Relaxed structures from a DFT study of Al on S's site in free-standing monolayer 2H-WS2

They can include metastable forms and reference structures, such as a clean host or a free molecule. Learned potentials proposed many of the starting structures, and made any amorphous part.

A slab (AlS71W36, charge +2, net moment 1 μB), relaxed in r2SCAN+rVV10:
108
Lattice="19.0199 0 0 -9.5099 16.4717 0 0 0 19" pbc="T T F"
S -0.006 1.833 7.526
S 3.179 1.842 7.609
S 12.681 1.838 7.641
S 15.851 1.858 7.588
S -1.61 4.561 7.587
S 1.596 4.563 7.589
S 4.763 4.574 7.646
S 14.257 4.58 7.64
S -3.178 7.316 7.641
S -0.003 7.315 7.629
S 3.175 7.314 7.64
S -1.59 10.065 7.641
S 1.586 10.063 7.639
S 4.76 10.063 7.647
S -3.177 12.811 7.649
S -0.003 12.813 7.644
S 3.173 12.811 7.639
S 6.348 12.81 7.64
S 9.516 12.805 7.646
S -7.931 15.543 7.61
S -4.757 15.558 7.648
S -1.588 15.562 7.649
S 1.584 15.561 7.642
S 4.758 15.561 7.63
S 7.941 15.551 7.588
S 6.338 1.841 7.652
S 9.51 1.836 7.653
S 7.928 4.577 7.656
S 11.093 4.578 7.653
S 6.344 7.319 7.652
S 9.511 7.32 7.657
S 12.676 7.321 7.653
S -4.761 10.063 7.653
S 7.928 10.063 7.652
S 11.094 10.063 7.656
S -6.351 12.808 7.653
W 0.005 0.057 9.109
W -1.555 2.729 9.117
W 1.539 2.71 9.109
W 3.145 0.014 9.186
W 6.335 0.007 9.213
W 9.511 0.003 9.212
W 12.687 0.006 9.199
W 15.886 0.024 9.162
W 7.925 2.749 9.221
W 11.1 2.748 9.214
W 14.28 2.748 9.198
W 4.747 2.754 9.21
W -0.004 5.447 9.162
W 3.16 5.472 9.196
W 6.342 5.492 9.218
W 9.511 5.491 9.222
W 12.681 5.49 9.215
W 15.854 5.477 9.198
W -1.588 8.226 9.199
W 1.584 8.225 9.197
W 4.753 8.23 9.211
W 7.925 8.235 9.219
W 11.095 8.234 9.222
W 14.265 8.23 9.214
W -3.173 10.978 9.211
W -0.001 10.977 9.203
W 3.171 10.98 9.205
W 6.344 10.984 9.212
W 9.509 10.979 9.218
W 12.676 10.98 9.221
W -4.764 13.727 9.214
W -1.589 13.728 9.209
W 1.588 13.728 9.203
W 4.764 13.732 9.197
W 7.936 13.743 9.196
W 11.084 13.729 9.211
S 15.923 1.835 10.72
S -1.554 4.511 10.72
S 1.543 4.511 10.722
S -0.002 7.282 10.743
S 4.788 15.577 10.744
S 7.959 15.623 10.722
S 3.121 1.821 10.775
S 6.333 1.834 10.777
S 9.516 1.83 10.779
S 12.699 1.829 10.767
S 4.746 4.582 10.772
S 7.925 4.577 10.785
S 11.1 4.573 10.782
S 14.274 4.57 10.768
S -3.16 7.306 10.766
S 3.158 7.304 10.764
S 6.336 7.322 10.781
S 9.509 7.321 10.786
S 12.684 7.318 10.782
S -4.752 10.061 10.779
S -1.582 10.056 10.767
S 1.584 10.056 10.764
S 4.753 10.067 10.772
S 7.921 10.068 10.781
S 11.093 10.065 10.786
S -6.347 12.816 10.777
S -3.173 12.812 10.774
S 0.002 12.81 10.767
S 3.178 12.817 10.764
S 6.348 12.829 10.764
S 9.499 12.816 10.772
S -7.942 15.606 10.776
S -4.773 15.567 10.766
S -1.587 15.558 10.774
S 1.595 15.558 10.767
Al 0.826 1.355 11.474

A slab (AlS71W36, charge +2, net moment 1 μB), relaxed in r2SCAN+rVV10:
108
Lattice="19.0199 0 0 -9.5099 16.4717 0 0 0 19" pbc="T T F"
S -0.015 1.821 7.507
S 3.202 1.829 7.562
S 6.343 1.841 7.649
S 15.857 1.855 7.604
S -1.61 4.559 7.594
S 1.6 4.602 7.561
S 4.766 4.581 7.644
S -0.005 7.324 7.637
S 3.181 7.317 7.65
S -7.951 15.543 7.595
S -4.753 15.549 7.638
S 7.952 15.55 7.605
S 4.763 15.56 7.642
S 9.513 1.836 7.66
S 12.684 1.837 7.652
S 7.93 4.579 7.662
S 11.095 4.578 7.662
S 14.258 4.578 7.651
S -3.178 7.314 7.651
S 6.346 7.323 7.662
S 9.511 7.321 7.666
S 12.677 7.321 7.662
S -4.76 10.063 7.659
S -1.588 10.066 7.65
S 1.59 10.064 7.651
S 4.762 10.065 7.661
S 7.928 10.064 7.663
S 11.094 10.063 7.663
S -6.35 12.807 7.652
S -3.172 12.808 7.65
S 0.001 12.811 7.653
S 3.175 12.811 7.652
S 6.349 12.81 7.652
S 9.51 12.804 7.652
S -1.584 15.56 7.651
S 1.588 15.56 7.652
W 1.554 2.726 9.023
W 0.012 0.056 9.128
W -1.532 2.727 9.126
W 3.132 0.011 9.162
W 6.332 0.006 9.207
W 9.511 0.002 9.218
W 12.691 0.006 9.211
W 15.889 0.022 9.175
W 7.923 2.748 9.223
W 11.102 2.747 9.223
W 14.283 2.748 9.208
W 4.738 2.752 9.198
W -0.009 5.45 9.162
W 3.167 5.471 9.199
W 6.343 5.491 9.224
W 9.512 5.491 9.23
W 12.681 5.491 9.225
W 15.855 5.474 9.208
W -1.589 8.229 9.208
W 1.586 8.224 9.207
W 4.757 8.231 9.224
W 7.927 8.236 9.23
W 11.096 8.236 9.23
W 14.265 8.231 9.223
W -3.172 10.979 9.217
W 0.001 10.976 9.213
W 3.173 10.98 9.218
W 6.346 10.985 9.224
W 9.511 10.981 9.226
W 12.676 10.983 9.224
W -4.762 13.726 9.209
W -1.588 13.728 9.213
W 1.59 13.728 9.214
W 4.766 13.732 9.211
W 7.937 13.74 9.209
W 11.083 13.738 9.21
S 3.08 1.815 10.725
S 15.93 1.835 10.729
S -1.547 4.514 10.735
S 1.526 4.502 10.726
S -0.004 7.284 10.75
S -7.958 15.62 10.737
S 7.97 15.623 10.729
S 6.32 1.832 10.772
S 9.512 1.829 10.784
S 12.7 1.829 10.777
S 4.747 4.57 10.771
S 7.924 4.574 10.791
S 11.1 4.573 10.791
S 14.274 4.569 10.778
S -3.161 7.306 10.775
S 3.161 7.301 10.772
S 6.338 7.32 10.791
S 9.511 7.321 10.795
S 12.684 7.319 10.791
S -4.754 10.066 10.784
S -1.583 10.059 10.776
S 1.584 10.055 10.775
S 4.755 10.067 10.785
S 7.926 10.07 10.792
S 11.096 10.07 10.792
S -6.347 12.826 10.776
S -3.175 12.815 10.776
S 0.001 12.811 10.775
S 3.178 12.817 10.777
S 6.35 12.829 10.778
S 9.509 12.822 10.78
S -4.787 15.571 10.75
S -1.594 15.56 10.775
S 1.595 15.559 10.777
S 4.791 15.577 10.757
Al 0.723 2.233 11.493

A slab (AlS71W36, net moment 3 μB), relaxed in r2SCAN+rVV10:
108
Lattice="19.0199 0 0 -9.5099 16.4717 0 0 0 19" pbc="T T F"
S 0 1.83 7.708
S 3.189 1.827 7.726
S 15.832 1.827 7.727
S -1.591 4.593 7.727
S 1.591 4.594 7.726
S -7.913 15.542 7.726
S 7.912 15.542 7.726
S 6.346 1.832 7.776
S 9.51 1.831 7.787
S 12.675 1.832 7.776
S 4.761 4.578 7.773
S 7.928 4.576 7.787
S 11.094 4.576 7.787
S 14.26 4.578 7.774
S -3.174 7.324 7.776
S 0 7.329 7.769
S 3.175 7.324 7.776
S 6.342 7.322 7.787
S 9.511 7.321 7.791
S 12.679 7.322 7.787
S -4.756 10.065 7.787
S -1.586 10.069 7.782
S 1.586 10.069 7.781
S 4.756 10.065 7.786
S 7.925 10.064 7.787
S 11.096 10.064 7.787
S -6.339 12.805 7.776
S -3.168 12.809 7.782
S 0 12.811 7.785
S 3.168 12.809 7.782
S 6.339 12.806 7.776
S 9.511 12.805 7.773
S -4.747 15.552 7.769
S -1.582 15.556 7.782
S 1.582 15.556 7.782
S 4.748 15.552 7.769
W 0 0.005 9.255
W 3.156 0.008 9.306
W 6.339 0.002 9.338
W 9.51 0 9.347
W 12.682 0.001 9.338
W 15.864 0.008 9.306
W -1.579 2.742 9.257
W 1.581 2.743 9.254
W 4.747 2.743 9.326
W 7.923 2.745 9.348
W 11.098 2.745 9.348
W 14.274 2.743 9.326
W -3.164 5.485 9.326
W 0 5.475 9.306
W 3.164 5.484 9.325
W 6.339 5.49 9.346
W 12.682 5.49 9.346
W -4.753 8.234 9.348
W -1.585 8.234 9.338
W 1.586 8.233 9.338
W 4.754 8.234 9.348
W -6.341 10.983 9.348
W -3.17 10.981 9.347
W 0 10.98 9.346
W 3.17 10.981 9.347
W 6.341 10.983 9.347
W 9.51 10.983 9.346
W -7.927 13.735 9.326
W -4.757 13.727 9.338
W -1.586 13.727 9.346
W 1.586 13.727 9.346
W 4.758 13.727 9.338
W 7.928 13.735 9.326
W 9.51 5.49 9.353
W 7.925 8.236 9.352
W 11.096 8.236 9.353
S 3.121 1.828 10.868
S 6.325 1.83 10.9
S 9.51 1.83 10.91
S 12.696 1.83 10.9
S 15.9 1.828 10.869
S -1.558 4.534 10.869
S 1.559 4.534 10.868
S 4.743 4.568 10.894
S 7.921 4.573 10.912
S 11.1 4.573 10.912
S 14.278 4.568 10.895
S -3.162 7.307 10.901
S 0 7.3 10.886
S 3.162 7.307 10.9
S 6.337 7.318 10.912
S 9.51 7.321 10.916
S 12.684 7.318 10.913
S -4.754 10.066 10.911
S -1.584 10.06 10.907
S 1.585 10.06 10.907
S 4.755 10.066 10.91
S 7.926 10.071 10.912
S 11.095 10.071 10.912
S -6.347 12.825 10.9
S -3.174 12.815 10.907
S 0 12.811 10.909
S 3.175 12.815 10.907
S 6.348 12.825 10.9
S 9.51 12.826 10.895
S -7.948 15.601 10.868
S -4.773 15.567 10.886
S -1.59 15.559 10.907
S 1.591 15.558 10.907
S 4.774 15.567 10.886
S 7.948 15.6 10.868
Al 0.008 1.827 11.292

A slab (AlS71W36, net moment 1 μB), relaxed in r2SCAN+rVV10:
108
Lattice="19.0199 0 0 -9.5099 16.4717 0 0 0 19" pbc="T T F"
S -0.003 1.835 7.712
S 3.189 1.826 7.727
S 15.829 1.827 7.723
S -1.591 4.592 7.726
S 1.592 4.59 7.732
S -7.915 15.546 7.73
S 7.916 15.545 7.731
S 6.345 1.832 7.772
S 9.51 1.831 7.78
S 12.674 1.831 7.771
S 4.76 4.579 7.771
S 7.927 4.577 7.782
S 11.093 4.577 7.781
S 14.26 4.579 7.77
S -3.173 7.324 7.773
S 0.001 7.325 7.77
S 3.174 7.323 7.775
S 6.342 7.323 7.783
S 9.51 7.322 7.786
S 12.678 7.323 7.782
S -4.756 10.066 7.782
S -1.585 10.067 7.778
S 1.587 10.067 7.778
S 4.757 10.065 7.783
S 7.926 10.066 7.784
S 11.095 10.066 7.783
S -6.341 12.808 7.774
S -3.168 12.808 7.777
S 0.001 12.81 7.779
S 3.17 12.808 7.778
S 6.341 12.807 7.775
S 9.51 12.809 7.773
S -4.746 15.552 7.764
S -1.581 15.555 7.776
S 1.583 15.555 7.776
S 4.75 15.552 7.767
W 0 0.015 9.261
W 3.162 0.008 9.305
W 6.34 0.001 9.333
W 9.511 -0.001 9.341
W 12.681 0.002 9.334
W 15.865 0.008 9.307
W 1.582 2.736 9.261
W 4.749 2.743 9.324
W 7.923 2.745 9.342
W 11.097 2.745 9.342
W 14.271 2.743 9.323
W 17.428 2.742 9.256
W -3.164 5.485 9.324
W 0.003 5.471 9.309
W 3.166 5.484 9.326
W 6.34 5.49 9.342
W 9.51 5.491 9.346
W 12.681 5.49 9.341
W -4.754 8.234 9.343
W -1.586 8.232 9.336
W 1.586 8.233 9.336
W 4.754 8.234 9.345
W 7.925 8.237 9.348
W 11.096 8.237 9.347
W -6.341 10.984 9.344
W -3.169 10.981 9.342
W 0.001 10.979 9.341
W 3.17 10.981 9.343
W 6.342 10.984 9.345
W 9.51 10.984 9.343
W -7.927 13.737 9.326
W -4.756 13.727 9.334
W -1.585 13.726 9.34
W 1.587 13.726 9.341
W 4.757 13.727 9.335
W 7.928 13.736 9.327
S 3.127 1.824 10.871
S 6.328 1.829 10.896
S 9.51 1.829 10.904
S 12.692 1.83 10.896
S 15.892 1.828 10.869
S -1.562 4.532 10.868
S 1.562 4.533 10.871
S 4.746 4.569 10.893
S 7.922 4.573 10.907
S 11.099 4.574 10.906
S 14.275 4.569 10.891
S -3.163 7.308 10.898
S 0 7.299 10.886
S 3.164 7.308 10.899
S 6.338 7.318 10.908
S 9.511 7.321 10.91
S 12.683 7.319 10.907
S -4.754 10.067 10.906
S -1.584 10.06 10.903
S 1.584 10.061 10.903
S 4.755 10.066 10.907
S 7.926 10.071 10.909
S 11.095 10.071 10.908
S -6.346 12.825 10.898
S -3.173 12.814 10.902
S 0 12.811 10.903
S 3.174 12.815 10.903
S 6.347 12.825 10.899
S 9.511 12.826 10.895
S -7.943 15.606 10.869
S -4.769 15.566 10.884
S -1.589 15.558 10.901
S 1.59 15.558 10.901
S 4.772 15.567 10.884
S 7.947 15.602 10.871
Al 0.041 1.822 11.288

A slab (AlS71W36, charge +1), relaxed in r2SCAN+rVV10:
108
Lattice="19.0199 0 0 -9.5099 16.4717 0 0 0 19" pbc="T T F"
S -0.005 1.826 7.213
S 3.175 1.84 7.308
S 15.859 1.852 7.316
S -1.603 4.561 7.313
S 1.595 4.571 7.309
S -7.945 15.548 7.316
S 7.949 15.553 7.316
S 6.338 1.837 7.37
S 9.511 1.835 7.377
S 12.685 1.837 7.367
S 4.759 4.577 7.366
S 7.926 4.577 7.381
S 11.095 4.577 7.38
S 14.261 4.578 7.367
S -3.176 7.315 7.369
S -0.003 7.32 7.355
S 3.175 7.314 7.37
S 6.342 7.32 7.381
S 9.51 7.321 7.384
S 12.677 7.321 7.38
S -4.76 10.064 7.378
S -1.588 10.064 7.37
S 1.587 10.063 7.37
S 4.76 10.064 7.378
S 7.926 10.065 7.382
S 11.093 10.065 7.382
S -6.348 12.81 7.371
S -3.173 12.809 7.371
S 0 12.811 7.371
S 3.174 12.81 7.369
S 6.349 12.811 7.368
S 9.511 12.807 7.369
S -4.756 15.553 7.357
S -1.586 15.559 7.371
S 1.586 15.559 7.369
S 4.758 15.558 7.354
W 0.006 0.072 8.83
W -1.518 2.714 8.829
W 1.521 2.706 8.799
W 3.137 0.012 8.887
W 6.329 0.004 8.927
W 9.51 0.002 8.935
W 12.691 0.005 8.925
W 15.884 0.02 8.883
W 7.921 2.746 8.941
W 11.102 2.745 8.939
W 14.287 2.746 8.92
W 4.735 2.751 8.919
W -0.006 5.454 8.885
W 3.163 5.469 8.919
W 6.337 5.488 8.943
W 9.51 5.49 8.946
W 12.684 5.488 8.941
W 15.857 5.473 8.922
W -4.753 8.231 8.94
W -1.586 8.226 8.927
W 1.583 8.223 8.926
W 4.753 8.231 8.941
W 7.925 8.236 8.947
W 11.095 8.236 8.947
W -6.343 10.985 8.942
W -3.172 10.979 8.936
W 0 10.977 8.932
W 3.172 10.98 8.935
W 6.343 10.987 8.941
W 9.51 10.985 8.943
W -4.764 13.73 8.929
W -1.588 13.727 8.932
W 1.588 13.728 8.931
W 4.765 13.733 8.925
W 7.938 13.744 8.922
W 11.083 13.743 8.925
S 3.073 1.827 10.44
S 15.945 1.832 10.437
S -1.543 4.498 10.444
S 1.531 4.489 10.439
S -7.971 15.634 10.446
S 7.974 15.638 10.438
S 6.317 1.831 10.491
S 9.512 1.828 10.501
S 12.706 1.829 10.491
S 4.741 4.567 10.495
S 7.922 4.572 10.507
S 11.101 4.572 10.506
S 14.28 4.565 10.493
S -3.159 7.302 10.492
S -0.003 7.282 10.472
S 3.157 7.299 10.49
S 6.335 7.319 10.507
S 9.51 7.32 10.51
S 12.685 7.318 10.506
S -4.754 10.066 10.502
S -1.583 10.057 10.493
S 1.583 10.055 10.492
S 4.754 10.068 10.501
S 7.924 10.072 10.507
S 11.095 10.071 10.508
S -6.351 12.83 10.494
S -3.176 12.816 10.494
S 0.001 12.811 10.493
S 3.178 12.818 10.492
S 6.351 12.834 10.492
S 9.508 12.829 10.495
S -4.788 15.573 10.474
S -1.594 15.56 10.493
S 1.595 15.56 10.492
S 4.792 15.578 10.47
Al 0.684 2.213 11.787

A slab (AlS71W36, net moment 3 μB), relaxed in HSE06:
108
Lattice="18.9535 0 0 -9.4768 16.4142 0 0 0 19" pbc="T T F"
S 0 1.824 7.708
S 3.179 1.82 7.724
S 15.775 1.82 7.724
S -1.586 4.579 7.724
S 1.586 4.579 7.724
S -7.884 15.487 7.724
S 7.884 15.487 7.724
S 6.323 1.825 7.772
S 9.477 1.825 7.781
S 12.631 1.825 7.771
S 4.743 4.562 7.77
S 7.899 4.56 7.781
S 11.055 4.56 7.781
S 14.21 4.562 7.769
S -3.163 7.299 7.771
S 0 7.302 7.765
S 3.163 7.299 7.771
S 6.32 7.296 7.781
S 9.477 7.295 7.785
S 12.634 7.296 7.781
S -4.739 10.03 7.781
S -1.58 10.033 7.776
S 1.581 10.033 7.776
S 4.74 10.03 7.781
S 7.897 10.029 7.781
S 11.057 10.029 7.781
S -6.317 12.761 7.772
S -3.157 12.765 7.776
S 0 12.767 7.778
S 3.157 12.764 7.776
S 6.317 12.761 7.771
S 9.477 12.761 7.769
S -4.732 15.499 7.766
S -1.577 15.502 7.776
S 1.577 15.502 7.776
S 4.732 15.499 7.765
W 0 0.001 9.247
W -1.578 2.735 9.247
W 1.579 2.735 9.247
W 3.145 0.008 9.3
W 6.316 0.002 9.329
W 9.477 0 9.336
W 12.637 0.002 9.328
W 15.808 0.008 9.299
W 4.731 2.734 9.318
W 7.895 2.735 9.338
W 11.059 2.735 9.337
W 14.223 2.733 9.318
W -3.153 5.466 9.318
W 0 5.456 9.3
W 3.153 5.466 9.318
W 6.317 5.471 9.336
W 9.477 5.471 9.342
W 12.637 5.471 9.336
W -4.737 8.205 9.337
W -1.58 8.205 9.328
W 1.58 8.205 9.328
W 4.737 8.205 9.337
W 7.897 8.207 9.342
W 11.057 8.207 9.342
W -6.319 10.945 9.338
W -3.159 10.943 9.336
W 0 10.942 9.335
W 3.159 10.943 9.336
W 6.319 10.945 9.337
W 9.477 10.944 9.336
W -7.899 13.686 9.318
W -4.741 13.679 9.329
W -1.58 13.679 9.335
W 1.581 13.679 9.335
W 4.741 13.679 9.328
W 7.899 13.686 9.318
S 3.113 1.822 10.858
S 6.304 1.824 10.887
S 9.477 1.823 10.895
S 12.65 1.823 10.886
S 15.841 1.822 10.858
S -1.555 4.52 10.858
S 1.555 4.521 10.858
S 4.727 4.553 10.882
S 7.894 4.558 10.897
S 11.06 4.558 10.897
S 14.226 4.553 10.881
S -3.152 7.283 10.887
S 0 7.275 10.873
S 3.152 7.283 10.886
S 6.315 7.293 10.897
S 9.477 7.295 10.9
S 12.639 7.293 10.897
S -4.738 10.031 10.895
S -1.578 10.026 10.892
S 1.579 10.026 10.892
S 4.738 10.031 10.895
S 7.898 10.035 10.897
S 11.056 10.035 10.897
S -6.325 12.778 10.887
S -3.163 12.77 10.892
S 0 12.766 10.893
S 3.163 12.77 10.891
S 6.325 12.779 10.886
S 9.477 12.779 10.882
S -7.919 15.543 10.858
S -4.756 15.512 10.873
S -1.584 15.504 10.892
S 1.585 15.504 10.891
S 4.756 15.512 10.873
S 7.919 15.543 10.858
Al 0.002 1.824 11.292

A slab (AlS71W36, net moment 1 μB), relaxed in HSE06:
108
Lattice="18.9535 0 0 -9.4768 16.4142 0 0 0 19" pbc="T T F"
S -0.003 1.827 7.711
S 3.179 1.819 7.729
S 15.769 1.819 7.719
S -1.587 4.58 7.723
S 1.588 4.577 7.732
S -7.887 15.49 7.732
S 7.887 15.487 7.731
S 6.323 1.826 7.774
S 9.476 1.825 7.782
S 12.628 1.825 7.771
S 4.744 4.563 7.774
S 7.898 4.561 7.784
S 11.053 4.561 7.782
S 14.209 4.563 7.77
S -3.163 7.3 7.774
S 0.001 7.3 7.771
S 3.163 7.298 7.778
S 6.319 7.297 7.787
S 9.476 7.297 7.789
S 12.633 7.298 7.784
S -4.741 10.032 7.785
S -1.58 10.032 7.78
S 1.581 10.032 7.781
S 4.74 10.03 7.787
S 7.897 10.03 7.787
S 11.055 10.031 7.787
S -6.319 12.763 7.777
S -3.158 12.764 7.779
S 0 12.765 7.782
S 3.158 12.763 7.78
S 6.318 12.761 7.778
S 9.477 12.763 7.777
S -4.73 15.497 7.767
S -1.577 15.501 7.778
S 1.577 15.5 7.778
S 4.732 15.497 7.769
W 17.362 2.735 9.242
W -0.002 0.011 9.255
W 3.15 0.008 9.304
W 6.317 0.001 9.331
W 9.477 -0.001 9.338
W 12.636 0.002 9.33
W 15.81 0.007 9.302
W 1.578 2.729 9.255
W 4.732 2.734 9.322
W 7.895 2.736 9.34
W 11.057 2.736 9.338
W 14.22 2.733 9.317
W -3.154 5.466 9.319
W 0.003 5.452 9.304
W 3.155 5.465 9.324
W 6.317 5.471 9.341
W 9.477 5.471 9.344
W 12.636 5.471 9.337
W -4.738 8.206 9.34
W -1.581 8.204 9.332
W 1.58 8.204 9.334
W 4.737 8.205 9.344
W 7.897 8.208 9.347
W 11.056 8.208 9.346
W -6.319 10.946 9.343
W -3.159 10.942 9.34
W 0 10.941 9.339
W 3.159 10.942 9.342
W 6.319 10.945 9.344
W 9.477 10.945 9.343
W -7.9 13.688 9.325
W -4.74 13.679 9.332
W -1.58 13.678 9.338
W 1.58 13.678 9.338
W 4.74 13.679 9.333
W 7.899 13.687 9.325
S 3.117 1.818 10.864
S 6.305 1.823 10.889
S 9.477 1.823 10.897
S 12.648 1.824 10.887
S 15.837 1.823 10.857
S -1.558 4.515 10.857
S 1.557 4.518 10.864
S 4.729 4.553 10.887
S 7.895 4.557 10.9
S 11.06 4.558 10.898
S 14.225 4.553 10.882
S -3.153 7.282 10.889
S -0.001 7.272 10.877
S 3.152 7.283 10.893
S 6.315 7.292 10.902
S 9.477 7.295 10.904
S 12.639 7.292 10.899
S -4.738 10.031 10.899
S -1.579 10.025 10.896
S 1.578 10.025 10.897
S 4.738 10.031 10.901
S 7.898 10.035 10.903
S 11.056 10.035 10.902
S -6.324 12.78 10.892
S -3.162 12.77 10.895
S 0 12.766 10.896
S 3.162 12.77 10.896
S 6.324 12.78 10.893
S 9.477 12.781 10.889
S -4.753 15.512 10.877
S -1.583 15.504 10.894
S 1.584 15.504 10.894
S 4.756 15.514 10.875
S 7.917 15.546 10.864
S -7.917 15.55 10.863
Al 0.059 1.806 11.289

A slab (AlS71W36, net moment 1 μB), relaxed in HSE06:
108
Lattice="18.9535 0 0 -9.4768 16.4142 0 0 0 19" pbc="T T F"
S 0.005 1.826 7.708
S 3.184 1.819 7.72
S 15.778 1.821 7.726
S -1.587 4.575 7.729
S 1.588 4.583 7.719
S -7.887 15.488 7.73
S 7.887 15.489 7.727
S 6.325 1.825 7.772
S 9.478 1.825 7.781
S 12.632 1.826 7.771
S 4.745 4.563 7.769
S 7.9 4.561 7.782
S 11.056 4.561 7.782
S 14.212 4.563 7.771
S -3.163 7.298 7.774
S -0.001 7.302 7.768
S 3.164 7.301 7.771
S 6.321 7.297 7.782
S 9.478 7.296 7.786
S 12.635 7.296 7.783
S -4.74 10.03 7.783
S -1.581 10.033 7.778
S 1.58 10.033 7.777
S 4.74 10.031 7.781
S 7.898 10.03 7.782
S 11.057 10.03 7.783
S -6.317 12.762 7.775
S -3.158 12.764 7.778
S -0.001 12.766 7.779
S 3.157 12.764 7.775
S 6.319 12.762 7.772
S 9.478 12.762 7.772
S -4.733 15.498 7.769
S -1.578 15.502 7.777
S 1.576 15.502 7.775
S 4.731 15.498 7.762
W 1.59 2.741 9.239
W -0.001 0.009 9.254
W 3.142 0.006 9.302
W 6.317 0.002 9.33
W 9.477 0 9.337
W 12.637 0.001 9.327
W 15.805 0.006 9.299
W -1.572 2.73 9.253
W 4.733 2.733 9.318
W 7.896 2.736 9.338
W 11.059 2.735 9.338
W 14.224 2.733 9.319
W -3.153 5.465 9.321
W -0.003 5.453 9.301
W 3.155 5.468 9.317
W 6.318 5.471 9.336
W 9.478 5.471 9.342
W 12.638 5.471 9.337
W -4.737 8.205 9.34
W -1.58 8.205 9.33
W 1.581 8.204 9.329
W 4.738 8.206 9.338
W 7.898 8.208 9.343
W 11.057 8.208 9.343
W -6.319 10.945 9.34
W -3.159 10.943 9.339
W 0 10.941 9.336
W 3.159 10.943 9.336
W 6.319 10.945 9.338
W 9.477 10.945 9.338
W -7.9 13.687 9.322
W -4.74 13.679 9.332
W -1.581 13.679 9.337
W 1.58 13.679 9.335
W 4.74 13.679 9.327
W 7.9 13.687 9.32
S 3.113 1.825 10.856
S 6.305 1.825 10.888
S 9.478 1.823 10.895
S 12.65 1.822 10.886
S 15.841 1.817 10.859
S -1.554 4.519 10.862
S 1.557 4.519 10.855
S 4.728 4.554 10.881
S 7.894 4.558 10.897
S 11.06 4.557 10.898
S 14.226 4.552 10.884
S -3.151 7.283 10.889
S 0.001 7.274 10.874
S 3.153 7.284 10.887
S 6.315 7.293 10.897
S 9.477 7.295 10.901
S 12.639 7.292 10.899
S -4.738 10.031 10.898
S -1.578 10.026 10.894
S 1.579 10.026 10.892
S 4.738 10.032 10.895
S 7.897 10.035 10.898
S 11.056 10.035 10.899
S -6.324 12.779 10.89
S -3.162 12.77 10.894
S 0.001 12.767 10.894
S 3.163 12.77 10.891
S 6.324 12.779 10.887
S 9.476 12.779 10.885
S -7.919 15.545 10.863
S -4.756 15.514 10.875
S -1.584 15.504 10.893
S 1.585 15.504 10.891
S 4.754 15.511 10.873
S 7.915 15.545 10.859
Al -0.045 1.798 11.292

A slab (AlS71W36, charge -1, net moment 2 μB), relaxed in r2SCAN+rVV10:
108
Lattice="19.0199 0 0 -9.5099 16.4717 0 0 0 19" pbc="T T F"
S 0.007 1.836 7.775
S 3.213 1.814 7.76
S 6.357 1.827 7.8
S 9.512 1.828 7.811
S 12.67 1.827 7.803
S 15.817 1.815 7.762
S -1.579 4.577 7.784
S 1.591 4.61 7.765
S 4.768 4.583 7.795
S 7.935 4.578 7.811
S 11.099 4.577 7.816
S 14.267 4.577 7.81
S -3.169 7.317 7.818
S -0.001 7.322 7.81
S 3.175 7.332 7.804
S 6.347 7.329 7.813
S 9.517 7.326 7.821
S 12.684 7.324 7.824
S -4.756 10.066 7.827
S -1.588 10.063 7.821
S 1.581 10.066 7.814
S 4.756 10.069 7.815
S 7.929 10.072 7.82
S 11.098 10.071 7.825
S -6.343 12.815 7.819
S -3.172 12.806 7.82
S -0.006 12.805 7.816
S 3.162 12.804 7.81
S 6.336 12.807 7.808
S 9.512 12.817 7.815
S -1.584 15.55 7.811
S 1.575 15.549 7.807
S 4.735 15.543 7.793
S 7.903 15.544 7.768
S -7.921 15.563 7.785
S -4.749 15.55 7.806
W 3.174 0.021 9.35
W 18.978 0.018 9.318
W 4.765 2.744 9.347
W 17.41 2.696 9.312
W 1.63 2.756 9.295
W 3.174 5.494 9.349
W 6.327 16.47 9.341
W 6.343 -0.001 9.368
W 7.929 2.745 9.371
W 11.096 2.743 9.374
W 14.264 2.734 9.357
W -3.158 5.477 9.366
W 0.015 5.475 9.352
W 6.346 5.493 9.368
W 9.515 5.492 9.379
W 12.685 5.488 9.378
W -4.75 8.232 9.387
W -1.583 8.23 9.379
W 1.586 8.234 9.371
W 4.756 8.238 9.374
W 7.928 8.241 9.381
W 11.099 8.239 9.386
W -6.34 10.989 9.388
W -3.17 10.98 9.386
W -0.002 10.977 9.381
W 3.167 10.979 9.377
W 6.339 10.985 9.378
W 9.51 10.99 9.382
W -7.929 13.747 9.37
W -4.756 13.729 9.378
W -1.587 13.724 9.379
W 1.58 13.722 9.374
W 4.748 13.722 9.366
W 7.918 13.738 9.363
W -0.002 16.468 9.373
W 3.162 16.466 9.364
S 3.153 1.842 10.909
S 6.335 1.832 10.926
S 9.51 1.828 10.936
S 12.686 1.823 10.928
S 15.87 1.808 10.915
S -1.556 4.509 10.907
S 1.587 4.54 10.907
S 4.754 4.573 10.915
S 7.925 4.575 10.935
S 11.1 4.571 10.939
S 14.278 4.561 10.928
S -3.159 7.301 10.941
S 0.005 7.299 10.927
S 3.169 7.31 10.929
S 6.34 7.32 10.936
S 9.512 7.322 10.944
S 12.685 7.316 10.946
S -4.754 10.066 10.949
S -1.583 10.059 10.945
S 1.585 10.059 10.94
S 4.754 10.066 10.939
S 7.925 10.073 10.943
S 11.094 10.074 10.947
S -6.349 12.832 10.942
S -3.172 12.814 10.944
S -0.001 12.809 10.941
S 3.168 12.811 10.936
S 6.339 12.823 10.932
S 9.506 12.834 10.933
S -7.958 15.621 10.908
S -4.765 15.57 10.925
S -1.588 15.558 10.937
S 1.584 15.554 10.934
S 4.754 15.557 10.918
S 7.919 15.598 10.915
Al 0.067 1.896 11.24
